Relaxed point defects in TaNb8 (I4/mmm)

Each is one defect in a periodic cell, named by the atoms that it adds and removes. Nearby atoms may have rearranged, and its site needn't be the most stable one. Unless it was free, the lattice is the bulk crystal's, which may come from another functional.

Ag in place of one Ta atom (AgNb48Ta5), relaxed in r2SCAN:
54
Lattice="0 0 9.9084 0 -9.9156 0 9.9156 0 0" pbc="T T T"
Nb 0 -6.624 0
Nb 3.296 -6.619 0
Nb 6.619 -6.619 0
Nb 0 -3.292 0
Nb 3.296 -3.296 0
Nb 6.619 -3.296 0
Ag 0 0 0
Nb 3.292 0 0
Nb 6.624 0 0
Nb 4.958 -8.261 1.645
Nb 1.654 -4.958 1.645
Ta 4.958 -4.958 1.632
Nb 8.261 -4.958 1.645
Nb 4.958 -1.654 1.645
Nb 1.681 -8.234 1.676
Nb 8.234 -8.234 1.676
Nb 1.681 -1.681 1.676
Nb 8.234 -1.681 1.676
Nb 0 -6.622 3.295
Nb 3.306 -6.61 3.307
Nb 6.61 -6.61 3.307
Nb 0 -3.294 3.295
Nb 3.306 -3.306 3.307
Nb 6.61 -3.306 3.307
Ta 0 0 3.304
Nb 3.294 0 3.295
Nb 6.622 0 3.295
Nb 1.65 -8.266 4.954
Nb 4.958 -8.275 4.954
Nb 8.266 -8.266 4.954
Nb 1.64 -4.958 4.954
Ta 4.958 -4.958 4.954
Nb 8.275 -4.958 4.954
Nb 1.65 -1.65 4.954
Nb 4.958 -1.64 4.954
Nb 8.266 -1.65 4.954
Nb 0 -6.622 6.613
Nb 3.306 -6.61 6.601
Nb 6.61 -6.61 6.601
Nb 0 -3.294 6.613
Nb 3.306 -3.306 6.601
Nb 6.61 -3.306 6.601
Ta 0 0 6.605
Nb 3.294 0 6.613
Nb 6.622 0 6.613
Nb 1.681 -8.234 8.232
Nb 8.234 -8.234 8.232
Nb 1.681 -1.681 8.232
Nb 8.234 -1.681 8.232
Nb 4.958 -8.261 8.264
Nb 1.654 -4.958 8.264
Ta 4.958 -4.958 8.276
Nb 8.261 -4.958 8.264
Nb 4.958 -1.654 8.264

Ag in place of one Nb atom (AgNb47Ta6), relaxed in r2SCAN:
54
Lattice="0 0 9.9084 0 -9.9156 0 9.9156 0 0" pbc="T T T"
Ta 0.011 -9.905 0
Nb 3.303 -9.886 0
Nb 6.619 -9.914 0
Nb 0.03 -6.612 0
Ag 3.323 -6.593 0
Nb 6.59 -6.616 0
Nb 0.001 -3.297 0
Nb 3.299 -3.326 0
Nb 6.605 -3.31 0
Nb 8.265 -8.252 1.642
Nb 8.256 -4.969 1.641
Nb 1.664 -1.65 1.642
Nb 4.946 -1.66 1.641
Nb 8.259 -1.656 1.638
Nb 1.638 -8.278 1.676
Nb 4.995 -8.291 1.681
Nb 1.624 -4.921 1.681
Ta 4.989 -4.926 1.69
Nb 3.299 -9.911 3.299
Nb 0.004 -6.616 3.299
Nb 3.303 -6.613 3.275
Nb 6.61 -6.621 3.299
Nb 3.295 -3.305 3.299
Nb 6.61 -3.306 3.309
Nb 9.904 -3.293 3.308
Nb 6.623 -0.012 3.308
Ta 9.911 -0.004 3.307
Nb 4.95 -8.253 4.954
Nb 8.262 -8.254 4.954
Nb 1.666 -8.25 4.954
Nb 1.663 -4.966 4.954
Ta 4.94 -4.976 4.954
Nb 8.252 -4.978 4.954
Nb 1.662 -1.653 4.954
Nb 4.938 -1.663 4.954
Nb 8.256 -1.659 4.954
Nb 3.299 -9.911 6.609
Nb 0.004 -6.616 6.609
Nb 3.303 -6.613 6.633
Nb 6.61 -6.621 6.609
Nb 3.295 -3.305 6.609
Nb 6.61 -3.306 6.599
Nb 9.904 -3.293 6.601
Nb 6.623 -0.012 6.601
Ta 9.911 -0.004 6.602
Nb 1.638 -8.278 8.232
Nb 4.995 -8.291 8.227
Nb 1.624 -4.921 8.227
Ta 4.989 -4.926 8.219
Nb 8.265 -8.252 8.266
Nb 8.256 -4.969 8.267
Nb 1.664 -1.65 8.266
Nb 4.946 -1.66 8.267
Nb 8.259 -1.656 8.271
